Relaxed structures from a DFT study of Al2Cl6 adsorbed on α-cristobalite SiO2(101) with 4.9 single silanols per nm²

They can include metastable forms and reference structures, such as a clean host or a free molecule. Learned potentials proposed many of the starting structures, and made any amorphous part.

A slab (Al2Cl6H16O64Si32), relaxed in r2SCAN+rVV10 with the first 40 atoms held:
120
Lattice="12.8567 0 0 -2.0524 12.6918 0 0 0 29" pbc="T T F"
H 7.08 2.814 5
H 3.353 5.987 5
H -0.375 9.16 5
H 8.755 12.333 5
H 1.73 0.184 5.474
H 10.859 3.357 5.474
H 7.132 6.53 5.474
H 3.405 9.703 5.474
O 5.86 1.102 6.332
O 2.133 4.275 6.332
O 11.262 7.448 6.332
O 7.535 10.621 6.332
Si 6.589 2.542 6.355
Si 2.862 5.715 6.355
Si -0.866 8.888 6.355
Si 8.264 12.061 6.355
Si 2.254 0.294 6.843
O 9.267 0.518 6.773
Si 11.383 3.467 6.843
O 5.539 3.691 6.773
Si 7.656 6.64 6.843
O 1.812 6.864 6.773
Si 3.929 9.813 6.843
O 10.941 10.037 6.773
O 0 2.816 6.898
O 9.129 5.989 6.898
O 5.402 9.162 6.898
O 1.675 12.335 6.898
Si 5.232 0.017 7.345
O 2.383 1.84 7.29
Si 1.505 3.19 7.345
O 11.512 5.013 7.29
Si 10.634 6.363 7.345
O 7.785 8.186 7.29
Si 6.907 9.536 7.345
O 4.058 11.358 7.29
O 7.806 2.577 7.414
O 4.078 5.75 7.414
O 0.351 8.923 7.414
O 9.48 12.096 7.414
Si 9.104 1.721 7.839
O 10.409 2.671 7.867
Si 5.379 4.895 7.856
O 6.682 5.847 7.862
Si 1.649 8.064 7.855
O 2.954 9.019 7.864
Si 10.776 11.237 7.851
O -0.773 12.187 7.865
O 1.549 3.816 8.83
O 10.641 6.995 8.83
O 6.971 10.189 8.811
O 5.26 0.597 8.863
O 8.873 1.123 9.32
O 10.545 10.671 9.345
O 5.195 4.355 9.366
O 1.448 7.502 9.356
O 5.543 8.422 10.143
O 0.135 2.124 10.24
Si 6.312 9.84 10.226
Si 4.618 0.339 10.324
Si 0.916 3.543 10.288
O 9.289 5.293 10.297
Si 10.03 6.731 10.301
O 1.767 11.628 10.303
O -0.112 4.736 10.637
O 5.232 11.008 10.566
O 3.663 1.568 10.713
O 8.989 7.913 10.665
Si 9.449 1.312 10.816
O 10.91 0.659 10.947
Si 5.713 4.524 10.895
Si 1.95 7.674 10.888
Si 11.058 10.834 10.869
O -0.343 10.159 11.025
O 7.183 3.89 11.066
O 3.443 7.08 11.053
O 9.552 2.852 11.244
Si 12.427 1.075 11.338
O 5.817 6.081 11.34
Si 4.979 7.455 11.325
O 2.047 9.228 11.322
O -1.641 12.386 11.298
O 2.085 3.547 11.4
Si 8.724 4.238 11.397
O 11.228 6.769 11.383
O 7.44 9.887 11.369
Si 1.169 10.583 11.393
O 5.8 0.265 11.459
Si 5.127 12.176 11.654
O 8.422 0.481 11.777
Si 3.414 2.732 11.823
O 4.684 3.733 11.847
Si -0.34 5.873 11.772
O 0.95 6.848 11.848
Si 8.769 9.051 11.797
O 10.028 10.066 11.849
O 5.148 8.306 12.722
O 12.528 1.81 12.778
O 1.313 11.295 12.84
O 8.848 4.824 12.892
H 4.997 10.359 13.052
O 5.185 11.323 13.134
O -0.702 5.179 13.193
O 8.446 8.368 13.218
O 3.121 2.121 13.288
H 9.725 4.991 13.257
H 5.91 8.092 13.277
H -0.329 4.311 13.378
H 0.016 1.294 13.522
H 0.609 11.22 13.492
H 3.786 1.572 13.709
H 8.924 8.616 14.024
Cl 8.235 11.854 13.963
Al 6.111 11.762 14.688
Cl -1.356 12.281 14.893
Cl 7.488 0.972 15.189
Al 9.703 11.439 15.697
Cl 9.876 9.337 15.867
Cl 5.897 10.051 15.858
Cl 8.844 12.451 17.307

A slab (Al2Cl6H16O64Si32), relaxed in r2SCAN+rVV10 with the first 40 atoms held:
120
Lattice="12.8567 0 0 -2.0524 12.6918 0 0 0 29" pbc="T T F"
H 7.08 2.814 5
H 3.353 5.987 5
H -0.375 9.16 5
H 8.755 12.333 5
H 1.73 0.184 5.474
H 10.859 3.357 5.474
H 7.132 6.53 5.474
H 3.405 9.703 5.474
O 5.86 1.102 6.332
O 2.133 4.275 6.332
O 11.262 7.448 6.332
O 7.535 10.621 6.332
Si 6.589 2.542 6.355
Si 2.862 5.715 6.355
Si -0.866 8.888 6.355
Si 8.264 12.061 6.355
Si 2.254 0.294 6.843
O 9.267 0.518 6.773
Si 11.383 3.467 6.843
O 5.539 3.691 6.773
Si 7.656 6.64 6.843
O 1.812 6.864 6.773
Si 3.929 9.813 6.843
O 10.941 10.037 6.773
O 0 2.816 6.898
O 9.129 5.989 6.898
O 5.402 9.162 6.898
O 1.675 12.335 6.898
Si 5.232 0.017 7.345
O 2.383 1.84 7.29
Si 1.505 3.19 7.345
O 11.512 5.013 7.29
Si 10.634 6.363 7.345
O 7.785 8.186 7.29
Si 6.907 9.536 7.345
O 4.058 11.358 7.29
O 7.806 2.577 7.414
O 4.078 5.75 7.414
O 0.351 8.923 7.414
O 9.48 12.096 7.414
Si 9.101 1.718 7.846
Si 1.647 8.066 7.848
O 10.409 2.67 7.867
Si 5.376 4.892 7.853
O 6.683 5.843 7.863
O 2.955 9.014 7.868
Si 10.777 11.242 7.857
O -0.772 12.19 7.863
O 5.263 0.625 8.84
O 1.598 3.818 8.825
O 6.954 10.169 8.824
O 10.658 6.961 8.851
O 8.867 1.133 9.33
O 5.167 4.329 9.349
O 1.405 7.494 9.341
O 10.565 10.723 9.371
O 0.192 2.057 10.177
O 5.586 8.451 10.245
Si 4.664 0.347 10.312
Si 0.969 3.472 10.256
O 9.234 5.296 10.301
Si 10.027 6.703 10.314
Si 6.334 9.887 10.284
O 1.839 11.614 10.295
O -0.125 4.629 10.586
O 5.282 11.058 10.634
O 3.621 1.526 10.675
O 9.062 7.916 10.719
Si 9.398 1.293 10.845
Si 1.982 7.639 10.847
Si 5.678 4.488 10.878
O 3.458 7.017 10.922
Si 11.092 10.867 10.898
O 10.887 0.669 10.955
O 7.147 3.831 11.03
O -0.29 10.231 11.008
Si 12.398 1.093 11.301
O 9.528 2.847 11.274
O 5.804 6.038 11.32
Si 4.972 7.423 11.333
O 2.044 9.171 11.333
O 5.842 0.367 11.414
O 2.077 3.502 11.42
Si 8.673 4.216 11.37
O 11.236 6.636 11.414
O 7.51 9.926 11.384
Si 1.242 10.575 11.383
O -1.668 12.416 11.393
Si -0.279 5.809 11.653
O 8.415 0.495 11.835
Si 3.417 2.66 11.82
O 4.657 3.693 11.835
O 0.991 6.76 11.803
Si 8.807 9.076 11.834
Si 5.093 12.175 11.798
O 10.094 10.06 11.865
O 12.472 2.027 12.662
O 8.889 4.909 12.823
O 5.059 8.21 12.751
O 1.394 11.292 12.833
H -0.375 3.93 12.919
O -0.445 4.904 13.105
O 4.894 11.476 13.237
O 3.203 1.995 13.272
O 8.479 8.472 13.285
H 5.043 10.525 13.29
H 3.356 1.048 13.359
H 12.116 1.677 13.486
H 4.846 7.679 13.53
H 8.749 4.384 13.616
H 1.575 10.732 13.595
H 9.074 7.825 13.679
Cl 3.655 5.75 14.313
Cl 1.364 8.399 14.743
Al 11.802 5.197 14.807
Cl 10.878 7.06 14.946
Cl 10.739 3.438 15.271
Al 2.373 6.776 15.654
Cl 0.749 5.149 16.085
Cl 3.15 7.132 17.557

A slab (Al2Cl6H16O64Si32), relaxed in r2SCAN+rVV10 with the first 40 atoms held:
120
Lattice="12.8567 0 0 -2.0524 12.6918 0 0 0 29" pbc="T T F"
H 7.08 2.814 5
H 3.353 5.987 5
H -0.375 9.16 5
H 8.755 12.333 5
H 1.73 0.184 5.474
H 10.859 3.357 5.474
H 7.132 6.53 5.474
H 3.405 9.703 5.474
O 5.86 1.102 6.332
O 2.133 4.275 6.332
O 11.262 7.448 6.332
O 7.535 10.621 6.332
Si 6.589 2.542 6.355
Si 2.862 5.715 6.355
Si -0.866 8.888 6.355
Si 8.264 12.061 6.355
Si 2.254 0.294 6.843
O 9.267 0.518 6.773
Si 11.383 3.467 6.843
O 5.539 3.691 6.773
Si 7.656 6.64 6.843
O 1.812 6.864 6.773
Si 3.929 9.813 6.843
O 10.941 10.037 6.773
O 0 2.816 6.898
O 9.129 5.989 6.898
O 5.402 9.162 6.898
O 1.675 12.335 6.898
Si 5.232 0.017 7.345
O 2.383 1.84 7.29
Si 1.505 3.19 7.345
O 11.512 5.013 7.29
Si 10.634 6.363 7.345
O 7.785 8.186 7.29
Si 6.907 9.536 7.345
O 4.058 11.358 7.29
O 7.806 2.577 7.414
O 4.078 5.75 7.414
O 0.351 8.923 7.414
O 9.48 12.096 7.414
Si 9.108 1.719 7.849
Si 10.782 11.236 7.843
O 10.41 2.675 7.866
Si 5.373 4.889 7.857
O 6.68 5.84 7.865
Si 1.653 8.066 7.851
O 2.953 9.023 7.861
O -0.781 12.202 7.865
O 5.267 0.692 8.806
O 1.502 3.857 8.809
O 10.642 6.984 8.835
O 6.907 10.176 8.828
O 8.965 1.126 9.349
O 5.149 4.306 9.35
O 1.472 7.494 9.346
O 10.61 10.629 9.329
O 1.793 11.707 10.212
Si 4.616 0.435 10.254
Si 0.883 3.707 10.28
O 9.193 5.403 10.343
Si 10.009 6.802 10.311
O 5.579 8.499 10.339
Si 6.31 9.941 10.311
O 0.108 2.275 10.354
O 3.573 1.625 10.594
O -0.127 4.9 10.622
O 9.016 8.035 10.625
O 5.281 11.136 10.678
Si -1.709 10.853 10.836
Si 9.418 1.372 10.881
Si 5.679 4.479 10.873
Si 2.008 7.72 10.861
O 7.149 3.83 11.018
O 3.466 7.067 11.054
O -0.238 10.26 11.072
O -1.593 12.451 11.122
O 10.912 0.784 11.176
O 9.544 2.936 11.233
O 2.164 9.291 11.206
Si 12.469 1.096 11.306
O 2.097 3.718 11.337
O 5.818 6.033 11.271
Si 1.306 10.646 11.344
O 5.787 0.464 11.362
Si 8.659 4.285 11.377
O 11.19 6.835 11.412
Si 4.999 7.423 11.414
O 7.515 10.02 11.386
Si 3.34 2.767 11.717
O 8.387 0.59 11.84
Si -0.326 6.018 11.801
O 0.951 7.002 11.842
Si 8.827 9.155 11.784
O 10.114 10.143 11.842
Si 5.043 12.299 11.785
O 4.666 3.673 11.863
O 1.487 11.328 12.808
O -0.028 1.592 12.904
O 8.834 4.92 12.855
O 5.093 8.018 12.911
H 0.946 1.778 13.039
O 2.773 2.043 13.082
O 8.549 8.451 13.203
H 2.36 11.253 13.217
O 4.649 11.714 13.237
O -0.43 5.327 13.251
H 5.952 8.108 13.34
H 3.209 1.249 13.413
H 8.721 4.352 13.62
H 11.588 4.964 13.551
H 5.274 11.227 13.793
H 9.078 8.644 13.989
Cl 8.726 12.215 14.011
Al 11.975 1.323 14.533
Cl 10.638 2.913 14.848
Cl 6.408 10.128 15.431
Cl 0.699 0.945 15.827
Al 8.283 10.993 15.937
Cl 9.847 9.57 15.956
Cl 8.267 12.455 17.43

A slab (Al2Cl6H16O64Si32), relaxed in r2SCAN+rVV10 with the first 40 atoms held:
120
Lattice="12.8567 0 0 -2.0524 12.6918 0 0 0 29" pbc="T T F"
H 7.08 2.814 5
H 3.353 5.987 5
H -0.375 9.16 5
H 8.755 12.333 5
H 1.73 0.184 5.474
H 10.859 3.357 5.474
H 7.132 6.53 5.474
H 3.405 9.703 5.474
O 5.86 1.102 6.332
O 2.133 4.275 6.332
O 11.262 7.448 6.332
O 7.535 10.621 6.332
Si 6.589 2.542 6.355
Si 2.862 5.715 6.355
Si -0.866 8.888 6.355
Si 8.264 12.061 6.355
Si 2.254 0.294 6.843
O 9.267 0.518 6.773
Si 11.383 3.467 6.843
O 5.539 3.691 6.773
Si 7.656 6.64 6.843
O 1.812 6.864 6.773
Si 3.929 9.813 6.843
O 10.941 10.037 6.773
O 0 2.816 6.898
O 9.129 5.989 6.898
O 5.402 9.162 6.898
O 1.675 12.335 6.898
Si 5.232 0.017 7.345
O 2.383 1.84 7.29
Si 1.505 3.19 7.345
O 11.512 5.013 7.29
Si 10.634 6.363 7.345
O 7.785 8.186 7.29
Si 6.907 9.536 7.345
O 4.058 11.358 7.29
O 7.806 2.577 7.414
O 4.078 5.75 7.414
O 0.351 8.923 7.414
O 9.48 12.096 7.414
Si 9.1 1.72 7.843
Si 5.377 4.891 7.848
Si 10.784 11.239 7.848
O 10.413 2.665 7.867
O 6.681 5.845 7.863
Si 1.652 8.063 7.851
O 2.951 9.021 7.862
O -0.78 12.206 7.864
O 5.254 0.67 8.82
O 1.529 3.801 8.838
O 10.646 6.988 8.837
O 6.931 10.176 8.826
O 8.859 1.141 9.327
O 5.173 4.296 9.332
O 1.473 7.459 9.338
O 10.635 10.664 9.349
O 1.766 11.71 10.245
Si 4.611 0.427 10.277
Si 0.927 3.638 10.315
O 9.288 5.322 10.33
Si 10.032 6.758 10.315
O 5.516 8.497 10.253
Si 6.293 9.915 10.285
O 0.082 2.248 10.406
O 3.604 1.636 10.641
O -0.086 4.848 10.626
O 5.276 11.118 10.645
O 9.013 7.954 10.679
Si 9.386 1.323 10.839
Si 5.728 4.493 10.841
Si 2.018 7.693 10.848
O 10.863 0.656 10.943
Si -1.721 10.853 10.876
O 7.192 3.831 10.988
O 3.473 7.036 11.059
O -0.247 10.268 11.128
O 9.587 2.872 11.246
O 5.879 6.057 11.2
O 2.161 9.266 11.158
Si 12.364 1.057 11.294
O -1.641 12.438 11.256
O 5.783 0.425 11.389
O 2.096 3.636 11.418
Si 8.704 4.231 11.379
O 11.223 6.793 11.414
Si 5.016 7.413 11.356
O 7.464 9.925 11.397
Si 1.313 10.621 11.363
O 8.378 0.557 11.83
Si 3.416 2.767 11.791
O 4.702 3.743 11.836
Si -0.29 5.974 11.774
Si 8.803 9.113 11.803
O 10.079 10.106 11.823
Si 5.045 12.26 11.772
O 0.97 6.975 11.852
O 5.183 8.032 12.845
O 1.571 11.219 12.845
O 12.421 1.6 12.915
O 8.728 4.794 12.893
H -0.315 2.554 13.068
O 3.089 2.118 13.233
O -0.489 5.135 13.161
H 2.449 11.106 13.232
O 4.691 11.616 13.218
H 9.567 5.013 13.305
H 6.031 7.912 13.287
O 8.533 8.488 13.268
H 3.622 1.39 13.562
H 5.317 11.018 13.635
H 9.271 8.499 13.892
H -0.283 5.569 13.994
Cl 8.51 12.075 14.183
Cl -0.809 12.185 14.426
Al 12.21 0.622 14.513
Cl -1.261 8.64 14.458
Al -0.823 10.277 15.767
Cl 12.208 2.154 15.925
Cl 1.158 10.241 16.446
Cl 10.489 10.718 17.117

A slab (Al2Cl6H16O64Si32), relaxed in r2SCAN+rVV10 with the first 40 atoms held:
120
Lattice="12.8567 0 0 -2.0524 12.6918 0 0 0 29" pbc="T T F"
H 7.08 2.814 5
H 3.353 5.987 5
H -0.375 9.16 5
H 8.755 12.333 5
H 1.73 0.184 5.474
H 10.859 3.357 5.474
H 7.132 6.53 5.474
H 3.405 9.703 5.474
O 5.86 1.102 6.332
O 2.133 4.275 6.332
O 11.262 7.448 6.332
O 7.535 10.621 6.332
Si 6.589 2.542 6.355
Si 2.862 5.715 6.355
Si -0.866 8.888 6.355
Si 8.264 12.061 6.355
Si 2.254 0.294 6.843
O 9.267 0.518 6.773
Si 11.383 3.467 6.843
O 5.539 3.691 6.773
Si 7.656 6.64 6.843
O 1.812 6.864 6.773
Si 3.929 9.813 6.843
O 10.941 10.037 6.773
O 0 2.816 6.898
O 9.129 5.989 6.898
O 5.402 9.162 6.898
O 1.675 12.335 6.898
Si 5.232 0.017 7.345
O 2.383 1.84 7.29
Si 1.505 3.19 7.345
O 11.512 5.013 7.29
Si 10.634 6.363 7.345
O 7.785 8.186 7.29
Si 6.907 9.536 7.345
O 4.058 11.358 7.29
O 7.806 2.577 7.414
O 4.078 5.75 7.414
O 0.351 8.923 7.414
O 9.48 12.096 7.414
Si 10.773 11.235 7.846
Si 9.109 1.723 7.856
O 10.411 2.674 7.864
Si 5.377 4.897 7.86
O 6.685 5.845 7.862
Si 1.646 8.063 7.854
O 2.952 9.017 7.864
O -0.773 12.183 7.867
O 1.523 3.83 8.822
O 10.718 7.009 8.811
O 6.953 10.155 8.836
O 5.238 0.599 8.86
O 1.424 7.482 9.343
O 10.491 10.645 9.319
O 8.936 1.189 9.376
O 5.188 4.382 9.382
O 9.323 5.218 10.143
Si 10.059 6.659 10.226
O 5.482 8.433 10.18
Si 4.633 0.355 10.341
O 0.224 2.059 10.253
Si 0.913 3.525 10.282
Si 6.307 9.816 10.268
O 1.818 11.628 10.389
O 8.963 7.806 10.549
O 3.657 1.571 10.735
O -0.161 4.671 10.662
O 5.298 11.014 10.672
O -0.312 10.104 10.842
Si 11.081 10.763 10.819
Si 9.469 1.35 10.902
Si 5.69 4.56 10.917
Si 1.928 7.635 10.874
O 3.407 7.004 11.02
O 10.947 0.756 11.084
O 7.181 3.965 11.075
Si 8.726 4.295 11.343
O 2.056 9.185 11.31
O -1.648 12.303 11.271
O 5.854 0.348 11.426
Si 12.508 1.036 11.385
O 9.512 2.891 11.389
O 2.106 3.604 11.363
O 5.786 6.107 11.395
O 11.185 6.708 11.374
Si 4.911 7.466 11.359
O 7.467 9.762 11.399
Si 1.151 10.527 11.388
Si 8.819 8.944 11.678
Si 5.137 12.209 11.726
O 8.457 0.479 11.824
Si 3.402 2.756 11.821
Si -0.368 5.833 11.779
O 0.917 6.809 11.826
O 10.082 9.918 11.787
O 4.695 3.726 11.869
O 8.923 5.164 12.726
O 5.036 8.362 12.716
O -0.139 1.699 12.847
H 8.713 7.035 12.92
O 0.945 11.078 12.876
O 8.665 8.013 13.073
H 9.734 5.002 13.23
O -0.764 5.191 13.213
H 5.001 10.441 13.158
O 4.932 11.42 13.209
H 0.735 1.617 13.251
O 2.994 2.176 13.27
H 5.365 7.965 13.546
H 1.614 11.458 13.461
H -0.272 4.438 13.55
H 3.632 1.671 13.796
Cl 8.091 10.546 14.61
Cl 4.672 0.07 14.918
Al 8.335 8.464 14.866
Al 4.661 12.062 14.969
Cl 8.036 0.978 15.165
Cl 6.58 7.304 15.231
Cl 10.012 7.771 15.906
Cl 4.766 10.31 16.102

A slab (Al2Cl6H16O64Si32), relaxed in r2SCAN+rVV10 with the first 40 atoms held:
120
Lattice="12.8567 0 0 -2.0524 12.6918 0 0 0 29" pbc="T T F"
H 7.08 2.814 5
H 3.353 5.987 5
H -0.375 9.16 5
H 8.755 12.333 5
H 1.73 0.184 5.474
H 10.859 3.357 5.474
H 7.132 6.53 5.474
H 3.405 9.703 5.474
O 5.86 1.102 6.332
O 2.133 4.275 6.332
O 11.262 7.448 6.332
O 7.535 10.621 6.332
Si 6.589 2.542 6.355
Si 2.862 5.715 6.355
Si -0.866 8.888 6.355
Si 8.264 12.061 6.355
Si 2.254 0.294 6.843
O 9.267 0.518 6.773
Si 11.383 3.467 6.843
O 5.539 3.691 6.773
Si 7.656 6.64 6.843
O 1.812 6.864 6.773
Si 3.929 9.813 6.843
O 10.941 10.037 6.773
O 0 2.816 6.898
O 9.129 5.989 6.898
O 5.402 9.162 6.898
O 1.675 12.335 6.898
Si 5.232 0.017 7.345
O 2.383 1.84 7.29
Si 1.505 3.19 7.345
O 11.512 5.013 7.29
Si 10.634 6.363 7.345
O 7.785 8.186 7.29
Si 6.907 9.536 7.345
O 4.058 11.358 7.29
O 7.806 2.577 7.414
O 4.078 5.75 7.414
O 0.351 8.923 7.414
O 9.48 12.096 7.414
Si 1.647 8.063 7.847
Si 9.102 1.723 7.859
O 10.413 2.669 7.864
Si 5.373 4.891 7.851
O 6.681 5.843 7.864
O 2.953 9.014 7.866
Si 10.782 11.241 7.862
O -0.771 12.191 7.864
O 5.247 0.643 8.828
O 1.583 3.821 8.82
O 10.697 6.974 8.839
O 6.917 10.147 8.842
O 5.137 4.321 9.34
O 1.399 7.47 9.327
O 8.885 1.218 9.38
O 10.602 10.721 9.389
O 0.176 2.038 10.16
Si 0.921 3.475 10.236
O 9.221 5.246 10.165
O 5.474 8.46 10.246
Si 4.616 0.349 10.282
Si 10.035 6.638 10.263
Si 6.27 9.866 10.298
O 1.837 11.591 10.254
O -0.178 4.626 10.546
O 3.565 1.522 10.644
O 9.024 7.838 10.641
O 5.301 11.084 10.7
Si 1.942 7.606 10.844
Si 9.377 1.378 10.917
Si 5.64 4.479 10.87
Si 11.095 10.874 10.931
O 10.869 0.781 11.049
O 7.118 3.846 11.007
O 3.41 6.968 10.961
O -0.284 10.286 11.136
Si 8.624 4.294 11.346
O 5.779 6.032 11.304
O 2.035 9.149 11.291
O 5.795 0.4 11.38
Si 12.405 1.127 11.352
O 9.479 2.924 11.412
O 2.038 3.526 11.392
O 11.179 6.589 11.415
Si 4.919 7.402 11.353
O 7.476 9.81 11.387
Si 1.283 10.575 11.403
O -1.724 12.413 11.436
Si -0.325 5.761 11.675
Si 8.817 9.012 11.716
Si 3.357 2.663 11.783
O 4.625 3.666 11.824
O 0.93 6.742 11.781
O 10.068 10.002 11.842
Si 5.047 12.242 11.814
O 8.382 0.538 11.863
O -0.321 2.03 12.719
O 8.732 5.219 12.686
O 5.03 8.154 12.77
H -0.477 3.852 12.893
O 1.522 11.247 12.857
H 8.648 7.178 13.034
O -0.506 4.831 13.066
O 3.02 1.996 13.215
O 8.633 8.157 13.165
H 2.404 11.16 13.244
O 4.653 11.621 13.251
H 0.374 1.842 13.364
H 3.462 1.183 13.476
H 9.105 4.886 13.525
H 5.32 7.708 13.58
H 5.317 11.107 13.735
Cl 7.406 10.637 14.57
Al -0.591 5.164 14.914
Al 8.112 8.659 14.913
Cl 0.025 7.163 14.992
Cl 6.628 7.183 15.302
Cl 10.21 4.793 15.374
Cl 0.681 3.648 15.636
Cl 9.782 8.582 16.15

The free adsorbate (Al2Cl6), relaxed in r2SCAN+rVV10:
8
Al2Cl6
Al -1.55 0.302 -0.015
Cl -2.849 -1.265 0.38
Cl -2.244 2.214 -0.415
Cl -0.049 -0.328 -1.588
Al 1.551 -0.296 0.012
Cl 2.912 1.217 -0.38
Cl 2.168 -2.23 0.431
Cl 0.061 0.385 1.575
